Relaxed point defects in Mg2Si5N8 (Cc)

Each is one defect in a periodic cell, named by the atoms that it adds and removes. Nearby atoms may have rearranged, and its site needn't be the most stable one. Unless it was free, the lattice is the bulk crystal's, which may come from another functional.

N in place of one Mg atom (Mg11N49Si30, charge +1), loosely relaxed in r2SCAN:
90
Lattice="-3.4225 0 8.9078 -7.0522 -8.0329 -0.0057 7.0522 -8.0329 0.0057" pbc="T T T"
Mg 0.057 -4.109 0.014
Mg -0.002 -9.383 0.081
Si 3.012 -10.682 0.191
Si -4.012 -8.019 0.151
Si 3.1 -5.367 0.205
Si -2.631 -10.683 0.717
Si -2.617 -5.321 0.738
Si 4.49 -8.072 0.751
Mg 0.224 -12.167 1.018
Mg 0.362 -1.39 1.03
N -3.751 -11.943 1.06
N 3.238 -9.22 1.066
N -3.749 -6.585 1.061
N -3.52 -9.292 1.183
Mg 0.245 -6.745 1.189
N -3.493 -3.923 1.199
N 3.817 -6.562 1.256
N -1.137 -10.597 1.527
N -1.123 -5.223 1.538
N 5.895 -8.246 1.722
N 0.676 -13.876 2.074
N 0.598 -8.587 2.146
N 0.649 -3.254 2.062
Si 2.213 -9.088 2.443
Si -4.772 -6.348 2.422
Si 2.265 -3.703 2.426
Si -0.534 -14.938 2.474
Si -0.727 -9.529 2.848
Si -0.679 -4.126 2.819
Si -3.527 -9.045 2.878
Si 3.526 -6.459 2.919
Si -3.499 -3.691 2.896
N 2.237 -10.653 3.214
N -4.872 -7.951 3.169
N 2.32 -5.303 3.217
N -3.964 -10.636 3.49
N -2.024 -8.505 3.516
N 3.126 -8.024 3.542
N -3.905 -5.301 3.538
N -1.991 -3.147 3.515
N -1.807 -14.139 3.587
N -0.352 -10.493 4.245
N -7.316 -7.505 4.159
N -0.311 -5.112 4.204
Mg -1.943 -1.224 4.34
Mg -1.743 -6.595 4.457
Si 1.273 -10.768 4.637
Si 1.299 -5.385 4.626
N -1.221 -14.777 4.69
Mg -1.609 -12.037 4.718
Si -5.643 -8.022 4.688
Si -4.352 -10.739 5.166
Si 2.646 -8.093 5.23
Si -4.312 -5.359 5.239
N -5.575 -9.523 5.444
N 1.503 -6.852 5.489
N -5.585 -4.21 5.491
N -5.162 -12.169 5.622
Mg -1.479 -9.264 5.565
Mg -1.434 -3.923 5.563
N 1.863 -9.536 5.664
N -5.057 -6.833 5.685
N -2.865 -10.727 5.997
N 4.111 -8.123 6.059
N -2.834 -5.384 6.094
N -1.112 -7.461 6.529
N -1.115 -2.081 6.467
N -1.168 -12.772 6.699
Si 0.495 -12.4 6.936
Si -6.549 -9.704 6.87
Si 0.522 -7.051 6.908
Mg -2.44 -14.517 7.323
Si -5.203 -12.399 7.324
Si -2.435 -11.75 7.322
Si -2.375 -6.549 7.341
Si -2.402 -1.211 7.268
Si 1.861 -9.745 7.375
Si -5.175 -7.047 7.393
N 0.562 -10.825 7.689
N -6.45 -8.151 7.657
N 0.567 -5.468 7.652
N -3.663 -12.85 7.896
N -5.7 -10.811 7.925
N 1.37 -8.161 7.968
N -3.673 -7.532 8.042
N -5.672 -5.459 7.956
N -3.659 -2.225 7.982
N -9.035 -8.192 8.575
N -2.049 -10.854 8.723
N -1.95 -5.668 8.78

N in place of one Mg atom (Mg11N49Si30, charge +3), loosely relaxed in r2SCAN:
90
Lattice="-3.4225 0 8.9078 -7.0522 -8.0329 -0.0057 7.0522 -8.0329 0.0057" pbc="T T T"
Mg -0.124 -4.248 0.028
Si 3.023 -10.634 0.102
Si -4.012 -7.97 0.148
Si 3.012 -5.29 0.14
Si 4.456 -7.99 0.706
Si -2.659 -5.296 0.727
Si -2.624 -10.662 0.784
N 3.211 -9.14 0.95
N -3.871 -11.843 0.972
N -3.876 -6.503 0.996
Mg 0.267 -12.076 1.088
Mg 0.162 -6.823 1.111
N -3.43 -3.833 1.141
N -3.444 -9.202 1.183
N 3.817 -6.447 1.166
Mg 0.248 -1.487 1.224
N 5.967 -8.024 1.512
N -1.193 -5.336 1.596
N -1.186 -10.702 1.68
N 0.524 -8.628 2.017
N 0.594 -13.869 2.077
N 0.567 -3.3 2.084
Si 2.147 -9.066 2.313
Si -4.827 -6.304 2.418
Si 2.208 -3.644 2.398
Si -0.589 -14.911 2.611
Si 3.429 -6.386 2.803
Si -0.717 -4.216 2.85
Si -3.477 -3.639 2.848
Si -0.733 -9.509 2.886
Si -3.556 -8.997 2.885
N 2.258 -10.594 3.138
N -4.94 -7.911 3.162
N 2.323 -5.201 3.202
N 2.925 -7.908 3.358
N -4.048 -10.568 3.457
N -3.935 -5.253 3.481
N -1.967 -3.184 3.483
N -2.056 -8.513 3.558
N -1.984 -14.258 3.65
N -7.501 -7.756 4.196
N -0.29 -5.179 4.229
N -0.213 -10.319 4.34
Mg -1.788 -6.598 4.345
N -1.689 -15.214 4.613
Si 1.424 -10.653 4.638
Si 1.333 -5.336 4.615
Mg -1.466 -1.638 4.596
Mg -1.475 -11.949 4.716
Si -5.712 -7.975 4.694
Si 2.708 -7.962 5.029
Si -4.342 -10.717 5.148
Si -4.283 -5.321 5.193
N 4.545 -7.812 5.364
N -5.567 -9.475 5.465
N 1.616 -6.783 5.512
N -5.431 -4.076 5.507
N -5.229 -12.096 5.635
Mg -1.486 -9.271 5.633
N -5.179 -6.727 5.643
N 2.257 -9.454 5.66
Mg -1.126 -4.282 5.937
N -2.862 -10.804 5.971
N -2.801 -5.503 6.017
N -1.038 -12.697 6.575
N -1.044 -7.498 6.586
N -1.021 -2.233 6.614
Si 0.567 -12.312 6.885
Si -6.43 -9.66 6.94
Si 0.558 -7.002 6.877
Si -5.177 -12.349 7.333
Si -2.376 -11.89 7.281
Si -2.387 -6.621 7.304
Si 1.954 -9.68 7.353
Si -5.202 -6.977 7.35
N 0.608 -10.694 7.609
N -6.496 -8.083 7.635
N 0.48 -5.358 7.558
Si -2.219 -1.607 7.613
N -3.688 -12.911 7.95
N 1.553 -8.032 7.941
N -3.714 -7.578 7.947
N -5.576 -10.74 7.995
N -5.597 -5.368 7.963
N -3.663 -2.329 8.057
N -9.07 -8.347 8.642
Mg -3.475 -14.856 8.65
N -2.039 -10.898 8.668
N -2.021 -5.673 8.729
Mg -3.5 -9.459 8.876

N in place of one Mg atom (Mg11N49Si30, charge -1), loosely relaxed in r2SCAN:
90
Lattice="-3.4225 0 8.9078 -7.0522 -8.0329 -0.0057 7.0522 -8.0329 0.0057" pbc="T T T"
Mg 0.009 -9.466 0.008
N -0.59 -12.944 0.085
Si 3.049 -10.702 0.135
Si -4.016 -8.054 0.148
Si 3.067 -5.364 0.16
Si -2.56 -10.722 0.713
Si 4.51 -8.025 0.748
Si -2.622 -5.36 0.7
N -3.766 -11.925 1.006
N 3.275 -9.254 1.015
N -3.773 -6.594 1.044
Mg 0.281 -6.745 1.13
Mg 0.263 -1.292 1.083
N -3.327 -9.265 1.167
N 3.674 -6.598 1.168
N -3.478 -3.943 1.151
Mg 0.562 -12.058 1.527
N -1.064 -10.618 1.537
N -1.115 -5.236 1.49
N 5.812 -8.132 1.856
N 0.634 -3.226 2.049
N 0.636 -8.585 2.08
N 0.699 -13.894 2.426
Si 2.255 -9.066 2.391
Si 2.254 -3.704 2.385
Si -4.765 -6.417 2.461
Si -0.671 -9.504 2.823
Si -0.679 -4.142 2.778
Si -0.64 -14.852 2.895
Si -3.447 -9.062 2.856
Si 3.592 -6.377 2.865
Si -3.466 -3.718 2.851
N 2.218 -10.696 3.117
N 2.246 -5.316 3.118
N -4.76 -8.009 3.174
N -1.977 -3.133 3.449
N -3.904 -10.671 3.453
N -1.957 -8.517 3.529
N 3.138 -8.007 3.477
N -3.811 -5.327 3.503
N -1.991 -13.888 3.554
Mg -1.826 -1.074 3.872
N -0.302 -10.496 4.206
N -0.338 -5.125 4.172
N -7.336 -7.782 4.303
Mg -1.694 -12.024 4.417
Mg -1.765 -6.591 4.435
Si 1.285 -5.416 4.543
Si 1.32 -10.759 4.605
Si -5.714 -8.068 4.613
Si -4.334 -10.745 5.13
Si 2.749 -8.087 5.188
Si -4.281 -5.399 5.186
N 1.539 -6.86 5.446
N -5.203 -12.163 5.525
N -5.486 -9.527 5.474
Mg -1.438 -9.3 5.533
N -5.485 -4.189 5.453
Mg -1.472 -3.868 5.51
N 1.904 -9.515 5.612
N -5.053 -6.849 5.626
Mg -1.418 -14.754 5.675
N -2.83 -10.804 5.948
N 4.225 -8.166 5.988
N -2.808 -5.415 6.04
N -1.066 -12.833 6.494
N -1.103 -7.497 6.507
N -1.081 -2.187 6.588
Si -6.544 -9.703 6.845
Si 0.568 -12.406 6.857
Si 0.537 -7.072 6.856
Si -5.383 -12.36 7.194
Si -2.285 -11.832 7.208
Si 1.873 -9.728 7.326
Si -5.169 -7.068 7.323
Si -2.374 -6.558 7.295
Si -2.373 -1.224 7.285
N 0.563 -10.827 7.61
N -6.489 -8.126 7.601
N 0.499 -5.473 7.571
N -3.769 -12.773 7.76
N -5.641 -10.801 7.904
N 1.376 -8.156 7.942
N -5.659 -5.473 7.915
N -3.667 -7.569 7.991
N -3.695 -2.232 7.952
N -2.006 -10.968 8.657
N -9.004 -8.396 8.681
N -1.988 -5.628 8.708
Mg -3.349 -4.058 8.9

N in place of one Mg atom (Mg11N49Si30, charge -3), loosely relaxed in r2SCAN:
90
Lattice="-3.4225 0 8.9078 -7.0522 -8.0329 -0.0057 7.0522 -8.0329 0.0057" pbc="T T T"
Mg 0.054 -4.055 0.03
Si 3.04 -10.655 0.15
Si -4.006 -8.005 0.143
Si 3.052 -5.297 0.134
Si 4.46 -7.99 0.733
Si -2.593 -5.298 0.698
Si -2.557 -10.649 0.753
N -3.746 -11.884 1.024
N 3.261 -9.199 1.011
N -3.751 -6.541 1.009
Mg 0.23 -12.121 1.112
Mg 0.267 -6.782 1.07
N 3.611 -6.567 1.126
Mg 0.299 -1.33 1.118
N -3.432 -9.24 1.182
N -3.399 -3.867 1.153
N -1.066 -10.535 1.536
N -1.092 -5.228 1.514
N 5.842 -8.109 1.718
N 0.659 -13.928 2.001
N 0.659 -3.199 2.044
N 0.645 -8.483 2.123
Si -4.758 -11.677 2.423
Si 2.24 -8.987 2.401
Si -4.801 -6.335 2.38
Si -0.653 -14.794 2.732
Si -0.631 -9.456 2.846
Si 3.605 -6.297 2.832
Si -0.665 -4.095 2.784
Si -3.476 -3.631 2.849
Si -3.469 -8.991 2.884
N 2.261 -5.243 3.149
N 2.3 -10.567 3.172
N -4.78 -7.908 3.161
N -1.942 -13.825 3.306
N -1.958 -3.087 3.449
N -3.96 -10.562 3.503
N -1.97 -8.45 3.506
N 3.151 -7.92 3.471
N -3.937 -5.229 3.458
Mg -1.841 -0.967 3.862
N -7.321 -7.617 4.179
N -0.313 -5.006 4.201
N -0.2 -10.259 4.274
Mg -1.609 -6.618 4.486
Si 1.368 -10.629 4.631
Si -5.757 -8.003 4.591
Si 1.302 -5.323 4.58
Si -4.306 -10.685 5.195
Si 2.695 -7.909 5.159
Si -4.315 -5.344 5.156
Mg -1.502 -14.283 5.304
N -5.578 -9.498 5.45
N 1.337 -6.838 5.36
Mg -1.466 -9.369 5.543
N -5.466 -4.091 5.482
Mg -1.473 -3.844 5.506
N -5.087 -12.159 5.613
N -5.105 -6.788 5.619
N 2.042 -9.416 5.666
N -2.364 -0.553 5.855
N -2.807 -5.417 5.962
N 3.924 -7.245 6.093
N -2.991 -10.534 6.27
N -1.114 -7.473 6.563
N -1.072 -12.772 6.661
Si 0.541 -12.308 6.867
Si -6.491 -9.729 6.907
Si 0.512 -6.997 6.857
N -0.955 -2.458 6.904
Si -5.162 -12.348 7.319
Si -2.368 -11.831 7.285
Si 1.93 -9.67 7.343
Si -5.2 -6.998 7.312
Si -2.397 -6.514 7.27
Si -2.234 -1.404 7.317
N 0.589 -10.722 7.63
N -6.463 -8.124 7.632
N 0.577 -5.405 7.605
N 1.472 -8.042 7.944
N -5.627 -5.394 7.915
N -3.672 -12.829 7.967
N -5.514 -10.737 7.969
N -3.692 -7.506 7.956
N -3.661 -2.215 8.025
Mg -3.308 -14.825 8.09
Mg -3.546 -9.575 8.461
N -9.045 -8.296 8.64
N -1.998 -10.933 8.726
N -2.003 -5.564 8.666

N in place of one Mg atom (Mg11N49Si30, charge +2, atomic moments summing to 0.7 μB), loosely relaxed in r2SCAN:
90
Lattice="-3.4225 0 8.9078 -7.0522 -8.0329 -0.0057 7.0522 -8.0329 0.0057" pbc="T T T"
Mg -0.085 -4.213 0.016
Si 3.02 -10.632 0.107
Si -4.015 -7.96 0.142
Si 3.024 -5.302 0.147
Si 4.463 -7.994 0.712
Si -2.654 -5.296 0.727
Si -2.64 -10.661 0.769
N 3.199 -9.133 0.945
N -3.874 -11.848 0.968
N -3.877 -6.497 1.003
Mg 0.251 -12.091 1.095
Mg 0.171 -6.816 1.11
N -3.432 -3.835 1.142
N -3.458 -9.202 1.179
N 3.84 -6.443 1.179
Mg 0.29 -1.469 1.174
N 5.967 -8.039 1.525
N -1.187 -5.335 1.591
N -1.192 -10.692 1.652
N 0.518 -8.627 2.024
N 0.564 -13.898 2.094
N 0.57 -3.298 2.059
Si 2.149 -9.053 2.322
Si -4.849 -6.313 2.42
Si 2.208 -3.655 2.396
Si -0.631 -14.942 2.684
Si 3.486 -6.383 2.838
Si -0.714 -4.21 2.84
Si -3.482 -3.644 2.849
Si -0.737 -9.527 2.878
Si -3.561 -8.999 2.884
N 2.258 -10.594 3.135
N -4.934 -7.917 3.161
N 2.325 -5.212 3.193
N 2.954 -7.914 3.352
N -4.05 -10.574 3.452
N -3.943 -5.256 3.475
N -1.97 -3.196 3.483
N -2.054 -8.524 3.556
N -1.976 -14.216 3.718
N -7.492 -7.801 4.231
N -0.288 -5.175 4.219
N -0.236 -10.37 4.32
Mg -1.777 -6.603 4.349
Mg -1.548 -1.574 4.538
Si 1.408 -10.659 4.63
Si 1.339 -5.347 4.606
Mg -1.475 -12.068 4.702
Si -5.736 -7.974 4.688
N -1.635 -15.125 4.834
Si 2.75 -7.972 5.036
Si -4.34 -10.722 5.145
Si -4.285 -5.328 5.189
N -5.522 -9.463 5.478
N 4.492 -7.897 5.462
N 1.617 -6.792 5.5
N -5.429 -4.078 5.506
N -5.236 -12.098 5.63
N 2.203 -9.453 5.644
Mg -1.49 -9.302 5.615
N -5.172 -6.728 5.642
Mg -1.141 -4.229 5.893
N -2.859 -10.828 5.962
N -2.794 -5.496 6.012
N -1.028 -12.701 6.608
N -1.045 -7.508 6.57
N -1.016 -2.197 6.569
Si 0.58 -12.314 6.892
Si -6.432 -9.658 6.919
Si 0.562 -7.006 6.862
Si -5.186 -12.351 7.328
Si -2.38 -11.893 7.283
Si 1.95 -9.673 7.34
Si -5.192 -6.982 7.344
Si -2.378 -6.621 7.297
Si -2.234 -1.471 7.491
N 0.615 -10.698 7.621
N -6.483 -8.085 7.639
N 0.48 -5.369 7.557
N 1.541 -8.033 7.939
N -3.703 -7.579 7.949
N -3.697 -12.904 7.959
N -5.592 -10.743 7.985
N -5.588 -5.373 7.965
N -3.637 -2.276 8.005
N -9.069 -8.3 8.63
Mg -3.493 -14.845 8.694
N -2.043 -10.903 8.674
N -2.01 -5.684 8.729
Mg -3.503 -9.463 8.885

N in place of one Mg atom (Mg11N49Si30, charge -2, atomic moments summing to 0.7 μB), loosely relaxed in r2SCAN:
90
Lattice="-3.4225 0 8.9078 -7.0522 -8.0329 -0.0057 7.0522 -8.0329 0.0057" pbc="T T T"
Mg 0.028 -4.081 0.046
Si 3.04 -10.651 0.143
Si -3.994 -8 0.15
Si 3.049 -5.288 0.129
Si 4.463 -7.99 0.728
Si -2.598 -5.298 0.699
Si -2.551 -10.648 0.767
N -3.753 -11.877 1.02
N 3.259 -9.191 0.999
N -3.767 -6.533 1.006
Mg 0.23 -12.117 1.124
Mg 0.258 -6.79 1.061
N 3.625 -6.559 1.113
N -3.394 -3.861 1.145
N -3.431 -9.236 1.186
Mg 0.322 -1.33 1.175
N -1.101 -5.242 1.523
N -1.066 -10.539 1.556
N 5.838 -8.121 1.727
N 0.642 -13.94 2.015
N 0.641 -8.469 2.134
N 0.65 -3.207 2.051
Si -4.761 -11.675 2.421
Si 2.23 -8.99 2.384
Si -4.813 -6.339 2.382
Si -0.667 -14.805 2.742
Si 3.603 -6.285 2.812
Si -0.67 -4.109 2.789
Si -3.48 -3.639 2.841
Si -0.633 -9.446 2.857
Si -3.482 -8.99 2.889
N 2.262 -5.242 3.146
N 2.3 -10.566 3.159
N -4.818 -7.92 3.151
N -1.949 -13.816 3.301
N -3.964 -10.563 3.502
N -1.985 -8.452 3.514
N 3.164 -7.919 3.455
N -3.944 -5.234 3.451
N -1.964 -3.099 3.455
Mg -1.865 -1 3.776
N -7.375 -7.646 4.218
N -0.311 -5.02 4.206
N -0.185 -10.224 4.298
Mg -1.63 -6.616 4.47
Si 1.379 -10.627 4.623
Si -5.779 -8.006 4.598
Si 1.307 -5.305 4.578
Si 2.667 -7.895 5.109
Si -4.3 -10.68 5.194
Si -4.317 -5.342 5.15
Mg -1.471 -14.176 5.26
N 1.381 -6.812 5.385
N -5.569 -9.493 5.455
N -5.458 -4.08 5.481
Mg -1.461 -3.862 5.506
N -5.082 -12.152 5.613
Mg -1.474 -9.355 5.551
N -5.131 -6.775 5.609
N 2.111 -9.421 5.657
N -2.466 -0.606 5.884
N -2.808 -5.423 5.953
N 3.993 -7.341 6.081
N -2.991 -10.53 6.278
N -1.097 -7.465 6.562
N -1.065 -12.757 6.66
Si 0.552 -12.298 6.866
Si -6.463 -9.72 6.915
Si 0.52 -6.986 6.866
N -0.942 -2.423 6.869
Si -5.155 -12.345 7.319
Si -2.365 -11.827 7.289
Si 1.941 -9.67 7.344
Si -5.199 -6.989 7.305
Si -2.393 -6.513 7.264
Si -2.222 -1.464 7.41
N 0.595 -10.708 7.622
N -6.466 -8.115 7.63
N 0.577 -5.394 7.601
N 1.508 -8.033 7.94
N -3.692 -7.506 7.94
N -5.621 -5.385 7.916
N -3.663 -12.845 7.953
N -5.507 -10.735 7.978
N -3.658 -2.239 8.031
Mg -3.327 -14.839 8.127
Mg -3.542 -9.576 8.425
N -9.04 -8.306 8.648
N -1.999 -10.934 8.73
N -2.004 -5.563 8.661

N in place of one Si atom (Mg12N49Si29, charge +1), loosely relaxed in r2SCAN:
90
Lattice="-3.4225 0 8.9078 -7.0522 -8.0329 -0.0057 7.0522 -8.0329 0.0057" pbc="T T T"
Mg 0.017 -9.418 0.126
Si -3.865 -7.946 0.103
Si 2.979 -5.361 0.128
Si 3.035 -10.674 0.171
Si -2.618 -10.706 0.696
Si 4.46 -7.99 0.713
Si -2.553 -5.267 0.721
N -3.862 -11.901 0.96
N 3.277 -9.213 1.038
N -3.711 -6.531 1.028
N -3.38 -9.231 1.124
Mg 0.317 -1.416 1.061
Mg 0.301 -12.092 1.162
N 3.632 -6.56 1.164
N -3.45 -3.882 1.219
N -1.13 -10.62 1.544
N 5.975 -7.915 1.515
Mg 0.54 -6.499 1.649
N -1.121 -5.248 1.659
N 0.662 -13.94 2.07
N 0.623 -8.568 2.078
N 0.606 -3.158 2.158
Si 2.261 -9.054 2.421
Si -4.764 -6.364 2.405
Si 2.214 -3.677 2.39
Si -0.667 -14.838 2.807
Si -0.692 -9.504 2.835
Si -3.456 -9.043 2.845
Si 3.575 -6.351 2.866
Si -0.7 -4.074 2.866
Si -3.498 -3.677 2.912
N 2.164 -5.33 3.087
N 2.222 -10.645 3.166
N -4.763 -7.947 3.187
N -3.884 -10.671 3.438
N -1.979 -13.848 3.507
N -1.975 -8.495 3.505
N 3.131 -7.959 3.484
N -3.916 -5.329 3.558
N -2.013 -3.122 3.574
N -0.313 -10.455 4.23
N -7.353 -7.746 4.224
Mg -1.835 -6.527 4.247
N -0.329 -5.078 4.256
Mg -1.76 -1.21 4.405
Mg -1.68 -11.979 4.471
Si 1.302 -10.755 4.616
Si -5.764 -8.142 4.562
Si 1.289 -5.398 4.605
Si -4.276 -10.799 5.134
Si 2.712 -8.075 5.175
Si -4.356 -5.397 5.271
N -5.503 -9.604 5.39
N 1.475 -6.888 5.439
N -5.574 -4.22 5.46
Mg -1.451 -14.639 5.607
N -5.066 -12.242 5.603
N 1.949 -9.536 5.628
Mg -1.43 -9.312 5.585
Mg -1.453 -3.92 5.586
N -5.111 -6.971 5.783
N -2.817 -10.809 5.998
N 4.21 -8.103 5.989
N -2.861 -5.395 6.05
N -1.061 -2.078 6.502
N -1.082 -12.833 6.585
N -1.155 -7.511 6.567
Si -6.471 -9.776 6.796
Si 0.491 -7.045 6.858
Si 0.551 -12.358 6.951
N -5.039 -7.483 7.058
Si -2.415 -6.546 7.233
Si -5.185 -12.437 7.316
Si -2.393 -11.901 7.309
Si 1.863 -9.692 7.337
Si -2.361 -1.168 7.253
N -6.244 -8.1 7.492
N 0.505 -10.714 7.604
N 0.487 -5.438 7.579
N -3.909 -7.633 7.686
N -5.641 -10.822 7.906
N 1.404 -8.089 7.924
N -3.686 -12.915 7.993
N -5.506 -5.175 8.016
N -3.656 -2.152 7.974
N -8.911 -8.219 8.582
N -2.027 -10.923 8.702
N -2.109 -5.735 8.722
Mg -3.652 -4.225 8.661
Mg -3.328 -14.773 8.904

N in place of one Si atom (Mg12N49Si29, charge -1), loosely relaxed in r2SCAN:
90
Lattice="-3.4225 0 8.9078 -7.0522 -8.0329 -0.0057 7.0522 -8.0329 0.0057" pbc="T T T"
Mg 0.217 -14.594 0.014
Mg 0.063 -9.306 0.022
Mg 0.094 -4.06 0.029
Si -3.956 -7.995 0.095
Si 3.058 -10.687 0.151
Si 3.118 -5.402 0.198
Si -2.62 -10.695 0.66
Si -2.529 -5.331 0.677
Si 4.503 -8.055 0.787
N -3.761 -11.949 1.021
N -3.588 -6.624 1.028
Mg 0.304 -12.01 1.119
N -3.535 -9.323 1.107
N 3.289 -9.234 1.059
N -3.408 -3.92 1.146
Mg -6.35 -9.327 1.268
N 3.837 -6.569 1.271
N -1.131 -10.526 1.481
Mg 0.558 -6.529 1.531
N -1.059 -5.194 1.529
N 6.051 -8.243 1.747
N 0.822 -13.784 1.751
N 0.627 -8.553 2.065
N 0.651 -3.192 2.096
Si -4.794 -6.315 2.27
Si 2.244 -9.05 2.432
Si 2.26 -3.738 2.404
Si -0.702 -9.458 2.799
Si -3.512 -9.053 2.803
Si -0.687 -4.083 2.829
Si -3.498 -3.7 2.847
N -4.855 -7.977 3.009
N 5.779 -7.932 3.005
Si 3.602 -6.338 3.003
N 2.061 -5.393 3.008
N 2.234 -10.65 3.154
N -3.929 -10.654 3.446
N -2.028 -8.473 3.456
N 3.038 -7.968 3.508
N -3.875 -5.328 3.463
N -2.014 -3.147 3.52
N -2.389 -13.636 3.985
N -7.469 -7.944 4.029
N -0.317 -10.38 4.219
Mg -1.911 -6.505 4.235
N -0.365 -5.108 4.212
Si -5.773 -8.074 4.439
Mg -1.737 -11.889 4.501
Mg -1.945 -1.326 4.529
Si 1.303 -10.706 4.61
Si 1.269 -5.4 4.571
Si -4.344 -10.738 5.129
Si -4.371 -5.398 5.134
Si 2.703 -8.04 5.193
N -5.566 -9.515 5.362
N -5.515 -4.145 5.446
Mg -1.552 -14.559 5.513
N -5.286 -6.815 5.501
N 1.516 -6.835 5.489
N -5.178 -12.171 5.557
Mg -1.493 -9.224 5.56
Mg -1.467 -3.993 5.612
N 1.93 -9.498 5.659
N -2.87 -10.728 5.985
N 4.198 -8.116 6.01
N -2.879 -5.503 5.992
N -1.119 -2.116 6.49
N -1.072 -12.757 6.587
N -1.052 -7.507 6.61
Si -6.534 -9.709 6.794
Si 0.559 -12.359 6.877
Si 0.565 -7.045 6.913
Si -5.192 -7.059 7.233
Si -5.19 -12.389 7.271
Si -2.392 -11.827 7.268
Si -2.385 -6.601 7.294
Si -2.383 -1.165 7.283
Si 1.935 -9.725 7.368
N -6.483 -8.142 7.557
N 0.589 -5.462 7.642
N 0.624 -10.792 7.658
N -3.695 -7.609 7.805
N -3.678 -12.829 7.904
N -5.697 -10.806 7.867
N -5.601 -5.451 7.88
N 1.511 -8.107 8.015
N -3.607 -2.211 7.975
N -9.018 -8.189 8.621
N -1.995 -10.848 8.652
N -1.954 -5.678 8.727

N in place of one Si atom (Mg12N49Si29, charge -3), loosely relaxed in r2SCAN:
90
Lattice="-3.4225 0 8.9078 -7.0522 -8.0329 -0.0057 7.0522 -8.0329 0.0057" pbc="T T T"
Si 3.057 -10.692 0.135
Mg 0.09 -9.28 0.057
Si -3.964 -8.004 0.112
Mg 0.137 -4.029 0.067
Mg 0.074 -14.691 0.24
Si 3.154 -5.429 0.239
Si -2.611 -10.69 0.666
Si 4.548 -8.092 0.703
Si -2.505 -5.338 0.679
N -3.74 -11.95 1.024
N 3.255 -9.22 1.004
N -3.57 -6.63 1.039
Mg 0.327 -11.988 1.115
N -3.5 -9.312 1.128
N -3.385 -3.918 1.131
N 3.921 -6.588 1.257
Mg -6.427 -9.274 1.381
N -1.108 -10.5 1.477
N -1.034 -5.194 1.523
N 6.037 -8.16 1.558
Mg 0.658 -6.472 1.648
N 0.889 -13.702 1.786
N 0.654 -8.536 2.134
N 0.646 -3.164 2.078
Si -4.768 -6.31 2.29
Si 2.289 -9.059 2.431
Si 2.249 -3.782 2.412
N -1.21 -15.448 2.82
Si -0.705 -9.45 2.818
Si -3.538 -9.053 2.825
Si -0.674 -4.084 2.834
Si -3.488 -3.715 2.838
N -4.897 -7.978 3.012
Si 4.236 -6.635 3
N 1.972 -5.372 2.957
N 2.217 -10.684 3.114
N -3.943 -10.657 3.454
N -2.042 -8.482 3.487
N 3.217 -8.086 3.514
N -3.844 -5.335 3.481
N -2.019 -3.143 3.511
N -7.575 -7.925 4.025
N -2.569 -13.605 4.205
N -0.336 -10.406 4.223
N -0.379 -5.088 4.245
Si -5.903 -8.032 4.421
Mg -1.834 -6.548 4.395
Mg -1.93 -1.258 4.409
Mg -1.775 -11.9 4.544
Si 1.304 -5.395 4.511
Si 1.298 -10.725 4.582
Si -4.379 -10.731 5.134
Si -4.366 -5.404 5.143
Si 2.741 -8.04 5.175
N -5.604 -9.497 5.352
N 1.517 -6.851 5.426
N -5.532 -4.16 5.433
N -5.257 -6.827 5.507
Mg -1.556 -14.581 5.602
N -5.196 -12.171 5.567
N 1.935 -9.509 5.602
Mg -1.514 -9.252 5.574
Mg -1.491 -3.945 5.591
N -2.899 -10.733 6.007
N -2.896 -5.456 6.04
N 4.189 -8.123 6.056
N -1.085 -7.462 6.514
N -1.125 -2.13 6.535
N -1.079 -12.763 6.62
Si -6.546 -9.712 6.796
Si 0.554 -7.04 6.847
Si 0.553 -12.373 6.876
Si -5.187 -7.069 7.228
Si -5.199 -12.402 7.274
Si -2.418 -11.852 7.287
Si 1.92 -9.741 7.31
Si -2.39 -6.577 7.311
Si -2.396 -1.179 7.306
N 0.604 -10.8 7.626
N -6.486 -8.143 7.568
N 0.582 -5.483 7.637
N -3.685 -7.614 7.803
N -3.698 -12.851 7.944
N -5.69 -10.804 7.871
N 1.43 -8.148 7.908
N -5.606 -5.464 7.877
N -3.638 -2.24 7.926
N -2 -10.846 8.646
N -9.025 -8.223 8.663
N -1.923 -5.71 8.757
